Relaxed structures: F-43m ZnSe(110) on Pnma CsPbBr3(010)

6 cells of ZnSe(110) on 2 of CsPbBr3(010), with [1-10] along [001]; the film is strained by −0.4% and −0.6% in the plane and +0.4% along its normal. The learned potential PET-MAD placed the film on the substrate, for up to three pairs of terminations. DFT then relaxed up to 6 Å on each side of the interface, with the rest of the substrate held and the rest of the film rigid, and the same atoms of each slab alone.

The interface (48 Br, 16 Cs, 16 Pb, 60 Se and 60 Zn atoms), relaxed in r2SCAN+rVV10:
200
Lattice="7.9385 0 0 0 16.858 0 0 0 56" pbc="T T F"
Br 0.334 0.029 7.239
Br 3.622 4.257 7.244
Br 0.334 8.458 7.239
Br 3.622 12.686 7.244
Cs 7.91 3.66 7.526
Cs 4.011 7.874 7.526
Cs 7.91 12.089 7.526
Cs 4.011 16.303 7.526
Br 5.485 1.664 9.845
Br 6.424 5.88 9.848
Br 5.485 10.093 9.845
Br 6.424 14.309 9.848
Pb 3.96 4.213 10.166
Pb 0.011 8.424 10.162
Pb 3.96 12.642 10.166
Pb 0.011 16.853 10.162
Br 1.503 2.573 10.636
Br 2.468 6.785 10.635
Br 1.503 11.002 10.636
Br 2.468 15.214 10.635
Cs 3.791 0.582 13.198
Br 4.482 4.184 13.198
Cs 0.179 4.796 13.198
Br 7.426 8.398 13.198
Cs 3.791 9.011 13.198
Br 4.482 12.613 13.198
Cs 0.179 13.225 13.198
Br 7.426 16.827 13.198
Br 1.507 2.561 15.729
Br 2.463 6.776 15.729
Br 1.507 10.99 15.729
Br 2.463 15.204 15.729
Pb 0 0 16.137
Pb 3.969 4.215 16.137
Pb 0 8.429 16.137
Pb 3.969 12.643 16.137
Br 5.476 1.653 16.545
Br 6.432 5.868 16.545
Br 5.476 10.083 16.545
Br 6.432 14.297 16.545
Br 0.513 0.031 19.076
Cs 7.76 3.633 19.076
Br 3.457 4.245 19.076
Cs 4.148 7.847 19.076
Br 0.513 8.46 19.076
Cs 7.76 12.062 19.076
Br 3.457 12.674 19.076
Cs 4.148 16.276 19.076
Br 5.476 1.653 21.607
Br 6.432 5.868 21.607
Br 5.476 10.083 21.607
Br 6.432 14.297 21.607
Pb 0 0 22.015
Pb 3.969 4.215 22.015
Pb 0 8.429 22.015
Pb 3.969 12.643 22.015
Br 1.507 2.561 22.423
Br 2.463 6.776 22.423
Br 1.507 10.99 22.423
Br 2.463 15.204 22.423
Cs 3.794 9.099 24.742
Br 3.998 3.491 25.038
Br 7.332 9.535 25.021
Br 4.372 12.917 24.998
Cs 0.227 13.149 25.007
Br 7.523 16.788 25.016
Cs 7.745 3.703 25.156
Cs 3.811 16.746 25.533
Br 5.952 6.435 26.33
Br 1.867 6.527 26.299
Br 1.904 10.797 27.376
Pb 7.851 8.264 27.509
Pb 3.849 4.826 27.68
Pb 4.434 11.841 27.996
Pb 7.787 0.009 28.183
Br 5.825 2.628 28.252
Br 1.575 2.933 28.334
Br 1.76 14.646 28.383
Br 5.101 9.106 28.643
Br 5.677 14.884 28.566
Se 7.522 6.372 30.341
Se 7.524 11.99 30.363
Se 3.595 0.61 30.457
Se 3.567 6.344 30.486
Zn 1.492 13.425 30.61
Zn 5.508 1.989 30.708
Zn 1.765 2.095 30.737
Se 3.622 12.228 30.672
Zn 5.548 7.705 30.777
Zn 5.725 13.499 30.818
Se 7.628 0.811 30.855
Zn 1.557 7.484 31.044
Zn 7.546 10.779 32.446
Se 5.578 3.638 32.516
Zn 7.543 5.078 32.451
Zn 3.634 10.66 32.546
Zn 3.576 16.341 32.549
Se 1.615 3.682 32.56
Zn 3.612 5.062 32.56
Se 1.599 9.307 32.569
Se 5.611 9.272 32.596
Se 1.637 14.84 32.602
Se 5.587 14.936 32.709
Zn 7.621 16.219 32.771
Se 7.577 6.432 34.531
Se 3.596 0.851 34.584
Se 7.579 0.887 34.648
Zn 1.631 2.281 34.569
Zn 5.574 2.273 34.559
Se 3.606 6.465 34.57
Zn 1.609 7.878 34.588
Zn 5.605 7.863 34.597
Se 3.602 12.043 34.578
Se 7.576 12.046 34.559
Zn 5.589 13.447 34.621
Zn 1.621 13.46 34.598
Se 1.62 3.649 36.585
Se 5.589 3.649 36.585
Zn 3.605 5.065 36.586
Zn 7.574 5.065 36.586
Se 1.62 9.268 36.585
Se 5.589 9.268 36.585
Zn 3.605 10.684 36.586
Zn 7.574 10.684 36.586
Se 1.62 14.887 36.585
Se 5.589 14.887 36.585
Zn 3.605 16.303 36.586
Zn 7.574 16.303 36.586
Se 3.604 0.839 38.59
Se 7.574 0.839 38.59
Zn 1.62 2.255 38.59
Zn 5.589 2.255 38.59
Se 3.604 6.458 38.59
Se 7.574 6.458 38.59
Zn 1.62 7.874 38.59
Zn 5.589 7.874 38.59
Se 3.604 12.078 38.59
Se 7.574 12.078 38.59
Zn 1.62 13.494 38.59
Zn 5.589 13.494 38.59
Se 1.62 3.649 40.594
Se 5.589 3.649 40.594
Zn 3.605 5.065 40.594
Zn 7.574 5.065 40.594
Se 1.62 9.268 40.594
Se 5.589 9.268 40.594
Zn 3.605 10.684 40.594
Zn 7.574 10.684 40.594
Se 1.62 14.887 40.594
Se 5.589 14.887 40.594
Zn 3.605 16.303 40.594
Zn 7.574 16.303 40.594
Se 3.604 0.839 42.598
Se 7.574 0.839 42.598
Zn 1.62 2.255 42.598
Zn 5.589 2.255 42.598
Se 3.604 6.458 42.598
Se 7.574 6.458 42.598
Zn 1.62 7.874 42.598
Zn 5.589 7.874 42.598
Se 3.604 12.078 42.598
Se 7.574 12.078 42.598
Zn 1.62 13.494 42.598
Zn 5.589 13.494 42.598
Se 1.621 3.63 44.62
Se 5.59 3.63 44.62
Zn 3.606 5.052 44.574
Zn 7.576 5.052 44.574
Se 1.621 9.25 44.62
Se 5.59 9.25 44.62
Zn 3.606 10.671 44.574
Zn 7.576 10.671 44.574
Se 1.621 14.869 44.62
Se 5.59 14.869 44.62
Zn 3.606 16.291 44.574
Zn 7.576 16.291 44.574
Se 3.605 0.843 46.578
Se 7.574 0.843 46.578
Se 3.605 6.462 46.578
Se 7.574 6.462 46.578
Se 3.605 12.082 46.578
Se 7.574 12.082 46.578
Zn 1.622 2.267 46.683
Zn 5.591 2.267 46.683
Zn 1.622 7.886 46.683
Zn 5.591 7.886 46.683
Zn 1.622 13.505 46.683
Zn 5.591 13.505 46.683
Zn 3.601 4.651 48.129
Zn 7.571 4.651 48.129
Zn 3.601 10.27 48.129
Zn 7.571 10.27 48.129
Zn 3.601 15.889 48.129
Zn 7.571 15.889 48.129
Se 1.618 3.519 48.765
Se 5.588 3.519 48.765
Se 1.618 9.139 48.765
Se 5.588 9.139 48.765
Se 1.618 14.758 48.765
Se 5.588 14.758 48.765

The strained slab of F-43m ZnSe(110) alone (60 Se and 60 Zn atoms), relaxed in r2SCAN+rVV10:
120
Lattice="7.9385 0 0 0 16.858 0 0 0 32" pbc="T T F"
Se 3.605 0.701 6.827
Se 7.575 0.701 6.826
Se 3.604 6.319 6.825
Se 7.573 6.322 6.827
Se 3.605 11.939 6.83
Se 7.574 11.939 6.828
Zn 1.62 1.831 7.464
Zn 5.589 1.831 7.463
Zn 1.619 7.45 7.463
Zn 5.587 7.451 7.463
Zn 1.619 13.068 7.464
Zn 5.588 13.07 7.466
Zn 3.608 5.068 8.909
Zn 7.578 5.068 8.909
Zn 3.607 10.687 8.911
Zn 7.578 10.686 8.91
Zn 3.61 16.306 8.909
Zn 7.58 16.306 8.909
Se 1.623 3.643 9.016
Se 5.592 3.643 9.014
Se 1.622 9.262 9.014
Se 5.59 9.263 9.015
Se 1.623 14.882 9.015
Se 5.593 14.882 9.015
Se 3.608 0.811 10.973
Se 7.577 0.811 10.973
Zn 1.625 2.233 11.02
Zn 5.594 2.233 11.018
Se 3.607 6.432 10.974
Se 7.575 6.431 10.974
Zn 1.623 7.853 11.019
Zn 5.593 7.853 11.019
Se 3.607 12.052 10.974
Se 7.577 12.051 10.974
Zn 1.625 13.472 11.019
Zn 5.593 13.472 11.019
Se 1.623 3.642 12.995
Se 5.592 3.642 12.995
Zn 3.607 5.058 12.995
Zn 7.576 5.058 12.995
Se 1.623 9.261 12.995
Se 5.592 9.261 12.995
Zn 3.607 10.677 12.995
Zn 7.576 10.677 12.995
Se 1.623 14.881 12.995
Se 5.592 14.881 12.995
Zn 3.607 16.297 12.995
Zn 7.576 16.297 12.995
Se 3.607 0.833 14.999
Se 7.576 0.833 14.999
Zn 1.623 2.248 14.999
Zn 5.592 2.248 14.999
Se 3.607 6.452 14.999
Se 7.576 6.452 14.999
Zn 1.623 7.868 14.999
Zn 5.592 7.868 14.999
Se 3.607 12.071 14.999
Se 7.576 12.071 14.999
Zn 1.623 13.487 14.999
Zn 5.592 13.487 14.999
Se 1.623 3.642 17.004
Se 5.592 3.642 17.004
Zn 3.607 5.058 17.004
Zn 7.576 5.058 17.004
Se 1.623 9.261 17.004
Se 5.592 9.261 17.004
Zn 3.607 10.677 17.004
Zn 7.576 10.677 17.004
Se 1.623 14.881 17.004
Se 5.592 14.881 17.004
Zn 3.607 16.297 17.004
Zn 7.576 16.297 17.004
Se 3.607 0.833 19.008
Se 7.576 0.833 19.008
Zn 1.623 2.248 19.008
Zn 5.592 2.248 19.008
Se 3.607 6.452 19.008
Se 7.576 6.452 19.008
Zn 1.623 7.868 19.008
Zn 5.592 7.868 19.008
Se 3.607 12.071 19.008
Se 7.576 12.071 19.008
Zn 1.623 13.487 19.008
Zn 5.592 13.487 19.008
Se 1.623 3.624 21.03
Se 5.593 3.624 21.03
Zn 3.609 5.046 20.983
Zn 7.578 5.046 20.983
Se 1.623 9.243 21.03
Se 5.593 9.243 21.03
Zn 3.609 10.665 20.983
Zn 7.578 10.665 20.983
Se 1.623 14.862 21.03
Se 5.593 14.862 21.03
Zn 3.609 16.284 20.983
Zn 7.578 16.284 20.983
Se 3.607 0.836 22.988
Se 7.577 0.836 22.988
Se 3.607 6.456 22.988
Se 7.577 6.456 22.988
Se 3.607 12.075 22.988
Se 7.577 12.075 22.988
Zn 1.624 2.26 23.093
Zn 5.594 2.26 23.093
Zn 1.624 7.879 23.093
Zn 5.594 7.879 23.093
Zn 1.624 13.499 23.093
Zn 5.594 13.499 23.093
Zn 3.604 4.644 24.539
Zn 7.573 4.644 24.539
Zn 3.604 10.264 24.539
Zn 7.573 10.264 24.539
Zn 3.604 15.883 24.539
Zn 7.573 15.883 24.539
Se 1.621 3.513 25.175
Se 5.59 3.513 25.175
Se 1.621 9.132 25.175
Se 5.59 9.132 25.175
Se 1.621 14.752 25.175
Se 5.59 14.752 25.175

The interface (48 Br, 16 Cs, 16 Pb, 60 Se and 60 Zn atoms), relaxed in r2SCAN+rVV10:
200
Lattice="7.9385 0 0 0 16.858 0 0 0 56" pbc="T T F"
Br 1.505 2.503 7.3
Br 2.477 6.724 7.3
Br 1.505 10.932 7.3
Br 2.477 15.153 7.3
Pb 3.928 4.142 7.523
Pb 0.044 8.354 7.523
Pb 3.928 12.571 7.523
Pb 0.044 16.783 7.523
Br 5.606 1.722 8.082
Br 6.309 5.936 8.088
Br 5.606 10.151 8.082
Br 6.309 14.365 8.088
Br 0.515 0.004 10.349
Br 0.515 8.433 10.349
Cs 7.768 3.653 10.399
Br 3.457 4.221 10.353
Cs 4.153 7.87 10.398
Cs 7.768 12.082 10.399
Br 3.457 12.65 10.353
Cs 4.153 16.299 10.398
Br 5.476 1.653 12.945
Br 6.432 5.868 12.945
Br 5.476 10.083 12.945
Br 6.432 14.297 12.945
Pb 0 0 13.353
Pb 3.969 4.215 13.353
Pb 0 8.429 13.353
Pb 3.969 12.643 13.353
Br 1.507 2.561 13.762
Br 2.463 6.776 13.762
Br 1.507 10.99 13.762
Br 2.463 15.204 13.762
Cs 3.791 0.582 16.293
Br 4.482 4.184 16.293
Cs 0.179 4.796 16.293
Br 7.426 8.398 16.293
Cs 3.791 9.011 16.293
Br 4.482 12.613 16.293
Cs 0.179 13.225 16.293
Br 7.426 16.827 16.293
Br 1.507 2.561 18.824
Br 2.463 6.776 18.824
Br 1.507 10.99 18.824
Br 2.463 15.204 18.824
Pb 0 0 19.232
Pb 3.969 4.215 19.232
Pb 0 8.429 19.232
Pb 3.969 12.643 19.232
Br 5.476 1.653 19.64
Br 6.432 5.868 19.64
Br 5.476 10.083 19.64
Br 6.432 14.297 19.64
Br 0.513 0.031 22.171
Cs 7.76 3.633 22.171
Br 3.457 4.245 22.171
Cs 4.148 7.847 22.171
Br 0.513 8.46 22.171
Cs 7.76 12.062 22.171
Br 3.457 12.674 22.171
Cs 4.148 16.276 22.171
Br 6.231 5.935 24.444
Br 5.438 10.147 24.669
Br 5.675 1.708 24.907
Br 2.155 6.482 24.933
Pb 3.935 4.223 25.036
Br 6.436 14.137 24.954
Pb 7.823 8.355 25.131
Br 1.728 2.257 25.211
Pb 3.857 12.575 25.233
Pb 0.058 16.684 25.211
Br 1.449 10.917 25.408
Br 2.539 15.2 25.865
Cs 7.711 4.235 27.343
Cs 3.799 8.485 27.424
Br 7.638 7.691 27.858
Br 3.983 5.059 27.986
Cs 3.783 1.059 28.109
Cs 7.839 12.653 28.094
Br 7.744 0.539 28.288
Br 3.992 12.002 28.373
Se 1.829 3.514 30.427
Se 1.901 9.313 30.397
Se 5.778 9.289 30.435
Se 1.856 14.848 30.355
Se 5.846 14.838 30.367
Se 5.906 3.483 30.475
Zn 3.879 4.759 30.628
Zn 3.853 10.736 30.64
Zn 7.814 16.236 30.572
Zn 7.833 4.702 31.123
Zn 7.806 10.285 31.07
Zn 3.853 15.852 31.106
Se 3.85 6.45 32.415
Zn 1.938 7.965 32.407
Zn 5.769 7.952 32.438
Zn 1.855 13.598 32.439
Zn 5.842 13.591 32.449
Se 7.835 0.828 32.53
Zn 1.84 2.281 32.503
Zn 5.884 2.262 32.544
Se 3.855 0.882 32.563
Se 7.827 6.579 32.554
Se 3.846 12.198 32.552
Se 7.819 12.16 32.553
Se 1.871 3.695 34.513
Se 5.839 3.703 34.525
Zn 3.85 5.131 34.491
Zn 7.828 5.123 34.536
Se 1.881 9.299 34.495
Se 5.828 9.304 34.506
Zn 3.852 10.74 34.515
Zn 7.826 10.713 34.547
Se 1.867 14.923 34.518
Se 5.843 14.928 34.519
Zn 7.828 16.33 34.542
Zn 3.852 16.326 34.566
Se 3.855 0.892 36.524
Se 7.824 0.892 36.524
Zn 1.871 2.308 36.524
Zn 5.84 2.308 36.524
Se 3.855 6.512 36.524
Se 7.824 6.512 36.524
Zn 1.871 7.928 36.524
Zn 5.84 7.928 36.524
Se 3.855 12.131 36.524
Se 7.824 12.131 36.524
Zn 1.871 13.547 36.524
Zn 5.84 13.547 36.524
Se 1.871 3.702 38.528
Se 5.84 3.702 38.528
Zn 3.855 5.118 38.529
Zn 7.824 5.118 38.529
Se 1.871 9.321 38.528
Se 5.84 9.321 38.528
Zn 3.855 10.737 38.529
Zn 7.824 10.737 38.529
Se 1.871 14.941 38.528
Se 5.84 14.941 38.528
Zn 3.855 16.357 38.529
Zn 7.824 16.357 38.529
Se 3.855 0.892 40.533
Se 7.824 0.892 40.533
Zn 1.871 2.308 40.533
Zn 5.84 2.308 40.533
Se 3.855 6.512 40.533
Se 7.824 6.512 40.533
Zn 1.871 7.928 40.533
Zn 5.84 7.928 40.533
Se 3.855 12.131 40.533
Se 7.824 12.131 40.533
Zn 1.871 13.547 40.533
Zn 5.84 13.547 40.533
Se 1.871 3.702 42.537
Se 5.84 3.702 42.537
Zn 3.855 5.118 42.537
Zn 7.824 5.118 42.537
Se 1.871 9.321 42.537
Se 5.84 9.321 42.537
Zn 3.855 10.737 42.537
Zn 7.824 10.737 42.537
Se 1.871 14.941 42.537
Se 5.84 14.941 42.537
Zn 3.855 16.357 42.537
Zn 7.824 16.357 42.537
Zn 1.872 2.296 44.512
Zn 5.842 2.296 44.512
Zn 1.872 7.915 44.512
Zn 5.842 7.915 44.512
Zn 1.872 13.534 44.512
Zn 5.842 13.534 44.512
Se 3.856 0.874 44.559
Se 7.825 0.874 44.559
Se 3.856 6.493 44.559
Se 7.825 6.493 44.559
Se 3.856 12.113 44.559
Se 7.825 12.113 44.559
Se 1.871 3.706 46.517
Se 5.84 3.706 46.517
Se 1.871 9.325 46.517
Se 5.84 9.325 46.517
Se 1.871 14.944 46.517
Se 5.84 14.944 46.517
Zn 3.857 5.13 46.622
Zn 7.826 5.13 46.622
Zn 3.857 10.749 46.622
Zn 7.826 10.749 46.622
Zn 3.857 16.368 46.622
Zn 7.826 16.368 46.622
Zn 1.867 1.894 48.068
Zn 5.837 1.894 48.068
Zn 1.867 7.514 48.068
Zn 5.837 7.514 48.068
Zn 1.867 13.133 48.068
Zn 5.837 13.133 48.068
Se 3.854 0.763 48.704
Se 7.823 0.763 48.704
Se 3.854 6.382 48.704
Se 7.823 6.382 48.704
Se 3.854 12.002 48.704
Se 7.823 12.002 48.704
